Relaxed structures: Fm-3m Pt(100) on P63mc CdS(10-10)

15 cells of Pt(100) on 4 of CdS(10-10), with [011] along [1-210]; the film is strained by −0.6% and −2.8% in the plane and +2.6% along its normal. The learned potential PET-MAD placed the film on the substrate, for up to three pairs of terminations. DFT then relaxed up to 6 Å on each side of the interface, with the rest of the substrate held and the rest of the film rigid, and the same atoms of each slab alone.

The interface (Cd48Pt90S48), relaxed in r2SCAN+rVV10:
186
Lattice="8.2985 0 0 0 13.5215 0 0 0 44.8" pbc="T T F"
S 2.075 4.019 6.66
S 6.224 4.019 6.66
S 2.075 10.78 6.66
S 6.224 10.78 6.66
Cd 2.078 6.305 7.412
Cd 6.227 6.305 7.412
Cd 2.078 13.066 7.412
Cd 6.227 13.066 7.412
Cd 0 3.365 7.901
Cd 4.149 3.365 7.901
Cd 0 10.125 7.901
Cd 4.149 10.125 7.901
S 0.002 0.775 8.049
S 4.151 0.775 8.049
S 0.002 7.536 8.049
S 4.151 7.536 8.049
S 0 4.176 10.366
S 4.149 4.176 10.366
S 0 10.937 10.366
S 4.149 10.937 10.366
Cd 0 6.713 10.469
Cd 4.149 6.713 10.469
Cd 0 13.474 10.469
Cd 4.149 13.474 10.469
S 2.075 0.842 11.593
S 6.224 0.842 11.593
Cd 2.075 3.383 11.593
Cd 6.224 3.383 11.593
S 2.075 7.603 11.593
S 6.224 7.603 11.593
Cd 2.075 10.144 11.593
Cd 6.224 10.144 11.593
Cd 2.075 0.003 13.988
Cd 6.224 0.003 13.988
S 2.075 4.223 13.988
S 6.224 4.223 13.988
Cd 2.075 6.764 13.988
Cd 6.224 6.764 13.988
S 2.075 10.984 13.988
S 6.224 10.984 13.988
S 0 0.842 15.186
S 4.149 0.842 15.186
Cd 0 3.383 15.186
Cd 4.149 3.383 15.186
S 0 7.603 15.186
S 4.149 7.603 15.186
Cd 0 10.144 15.186
Cd 4.149 10.144 15.186
Cd 0 0.003 17.582
Cd 4.149 0.003 17.582
S 0 4.223 17.582
S 4.149 4.223 17.582
Cd 0 6.764 17.582
Cd 4.149 6.764 17.582
S 0 10.984 17.582
S 4.149 10.984 17.582
S 2.075 0.842 18.779
S 6.224 0.842 18.779
Cd 2.075 3.383 18.779
Cd 6.224 3.383 18.779
S 2.075 7.603 18.779
S 6.224 7.603 18.779
Cd 2.075 10.144 18.779
Cd 6.224 10.144 18.779
Cd 2.075 0.003 21.175
Cd 6.224 0.003 21.175
S 2.075 4.223 21.175
S 6.224 4.223 21.175
Cd 2.075 6.764 21.175
Cd 6.224 6.764 21.175
S 2.075 10.984 21.175
S 6.224 10.984 21.175
Cd 0.004 10.086 22.248
Cd 4.145 10.082 22.247
Cd 0.006 3.275 22.276
Cd 4.143 3.278 22.276
S 0.014 0.758 22.45
S 4.135 0.76 22.447
S 0.012 7.567 22.453
S 4.137 7.563 22.458
S 0.079 4.271 24.584
S 4.075 4.269 24.585
S 0.073 10.877 24.615
S 4.077 10.878 24.613
Cd 0.028 6.76 24.879
Cd 4.126 6.758 24.887
Cd 0.038 13.386 24.937
Cd 4.111 13.387 24.93
S 6.223 1.014 25.692
Cd 6.227 3.722 25.796
Cd 6.223 10.454 25.84
Cd 2.076 3.674 26.038
Cd 2.075 10.446 26.135
S 2.077 0.93 26.198
S 6.228 7.36 26.207
S 2.069 7.304 26.766
Pt 6.223 0.608 27.926
Pt 0.613 0.589 28.045
Pt 3.536 0.589 28.049
Pt 6.223 5.878 27.963
Pt 6.222 8.789 28.011
Pt 0.657 5.949 28.093
Pt 3.491 5.948 28.083
Pt 3.469 8.749 28.081
Pt 0.678 8.75 28.086
Pt 0.665 11.45 28.23
Pt 3.485 11.45 28.23
Pt 0.648 3.29 28.299
Pt 3.5 3.29 28.301
Pt 6.224 11.491 28.264
Pt 6.223 3.245 28.369
Pt 4.854 7.385 30.12
Pt 7.59 7.385 30.123
Pt 4.836 10.042 30.136
Pt 7.611 10.043 30.137
Pt 4.834 12.827 30.147
Pt 7.614 12.828 30.146
Pt 2.074 1.944 30.189
Pt 4.828 1.954 30.231
Pt 7.619 1.953 30.231
Pt 2.075 4.68 30.227
Pt 4.838 4.742 30.177
Pt 7.608 4.74 30.179
Pt 2.075 7.378 30.199
Pt 2.075 10.08 30.208
Pt 2.074 12.794 30.172
Pt 6.224 11.44 32.139
Pt 0.696 0.615 32.183
Pt 3.453 0.615 32.182
Pt 6.223 0.615 32.182
Pt 0.688 3.334 32.205
Pt 3.46 3.334 32.205
Pt 6.223 3.344 32.182
Pt 0.687 6.044 32.187
Pt 3.462 6.045 32.187
Pt 6.223 6.058 32.173
Pt 0.684 8.737 32.182
Pt 3.464 8.736 32.182
Pt 6.223 8.742 32.156
Pt 0.678 11.436 32.183
Pt 3.47 11.436 32.183
Pt 2.074 1.979 34.178
Pt 4.84 1.979 34.178
Pt 7.606 1.979 34.178
Pt 2.074 4.683 34.178
Pt 4.84 4.683 34.178
Pt 7.606 4.683 34.178
Pt 2.074 7.388 34.178
Pt 4.84 7.388 34.178
Pt 7.606 7.388 34.178
Pt 2.074 10.092 34.178
Pt 4.84 10.092 34.178
Pt 7.606 10.092 34.178
Pt 2.074 12.796 34.178
Pt 4.84 12.796 34.178
Pt 7.606 12.796 34.178
Pt 0.691 0.626 36.188
Pt 3.457 0.626 36.188
Pt 6.223 0.626 36.188
Pt 0.691 3.33 36.188
Pt 3.457 3.33 36.188
Pt 6.223 3.33 36.188
Pt 0.691 6.035 36.188
Pt 3.457 6.035 36.188
Pt 6.223 6.035 36.188
Pt 0.691 8.739 36.188
Pt 3.457 8.739 36.188
Pt 6.223 8.739 36.188
Pt 0.691 11.443 36.188
Pt 3.457 11.443 36.188
Pt 6.223 11.443 36.188
Pt 2.074 1.981 38.151
Pt 4.84 1.981 38.151
Pt 7.606 1.981 38.151
Pt 2.074 4.685 38.151
Pt 4.84 4.685 38.151
Pt 7.606 4.685 38.151
Pt 2.074 7.389 38.151
Pt 4.84 7.389 38.151
Pt 7.606 7.389 38.151
Pt 2.074 10.094 38.151
Pt 4.84 10.094 38.151
Pt 7.606 10.094 38.151
Pt 2.074 12.798 38.151
Pt 4.84 12.798 38.151
Pt 7.606 12.798 38.151

The strained slab of Fm-3m Pt(100) alone (Pt90), relaxed in r2SCAN+rVV10:
90
Lattice="8.2985 0 0 0 13.5215 0 0 0 23.04" pbc="T T F"
Pt 0.693 0.595 6.565
Pt 3.459 0.595 6.565
Pt 6.226 0.595 6.565
Pt 0.693 3.3 6.565
Pt 3.459 3.299 6.565
Pt 6.225 3.299 6.565
Pt 0.693 6.004 6.565
Pt 3.459 6.003 6.565
Pt 6.225 6.003 6.566
Pt 0.692 8.708 6.565
Pt 3.458 8.708 6.565
Pt 6.224 8.708 6.565
Pt 0.692 11.412 6.565
Pt 3.458 11.412 6.565
Pt 6.225 11.412 6.565
Pt 2.076 1.946 8.528
Pt 4.842 1.946 8.528
Pt 7.608 1.946 8.529
Pt 2.076 4.651 8.528
Pt 4.842 4.65 8.528
Pt 7.608 4.651 8.529
Pt 2.076 7.355 8.528
Pt 4.842 7.355 8.529
Pt 7.608 7.355 8.528
Pt 2.075 10.059 8.528
Pt 4.842 10.059 8.529
Pt 7.608 10.059 8.528
Pt 2.076 12.764 8.528
Pt 4.842 12.763 8.528
Pt 7.608 12.764 8.529
Pt 0.693 0.593 10.521
Pt 3.459 0.593 10.521
Pt 6.225 0.593 10.521
Pt 0.693 3.297 10.521
Pt 3.459 3.297 10.521
Pt 6.225 3.297 10.521
Pt 0.693 6.001 10.521
Pt 3.459 6.001 10.521
Pt 6.225 6.001 10.521
Pt 0.692 8.706 10.521
Pt 3.458 8.706 10.521
Pt 6.225 8.706 10.521
Pt 0.692 11.41 10.521
Pt 3.458 11.41 10.521
Pt 6.225 11.41 10.521
Pt 2.076 1.944 12.522
Pt 4.842 1.944 12.522
Pt 7.608 1.944 12.522
Pt 2.076 4.648 12.522
Pt 4.842 4.648 12.522
Pt 7.608 4.648 12.522
Pt 2.076 7.352 12.522
Pt 4.842 7.352 12.522
Pt 7.608 7.352 12.522
Pt 2.076 10.056 12.522
Pt 4.842 10.056 12.522
Pt 7.608 10.056 12.522
Pt 2.076 12.761 12.522
Pt 4.842 12.761 12.522
Pt 7.608 12.761 12.522
Pt 0.692 0.591 14.533
Pt 3.458 0.591 14.533
Pt 6.224 0.591 14.533
Pt 0.692 3.295 14.533
Pt 3.458 3.295 14.533
Pt 6.224 3.295 14.533
Pt 0.692 5.999 14.533
Pt 3.458 5.999 14.533
Pt 6.224 5.999 14.533
Pt 0.692 8.704 14.533
Pt 3.458 8.704 14.533
Pt 6.224 8.704 14.533
Pt 0.692 11.408 14.533
Pt 3.458 11.408 14.533
Pt 6.224 11.408 14.533
Pt 2.075 1.946 16.495
Pt 4.841 1.946 16.495
Pt 7.608 1.946 16.495
Pt 2.075 4.65 16.495
Pt 4.841 4.65 16.495
Pt 7.608 4.65 16.495
Pt 2.075 7.354 16.495
Pt 4.841 7.354 16.495
Pt 7.608 7.354 16.495
Pt 2.075 10.058 16.495
Pt 4.841 10.058 16.495
Pt 7.608 10.058 16.495
Pt 2.075 12.763 16.495
Pt 4.841 12.763 16.495
Pt 7.608 12.763 16.495
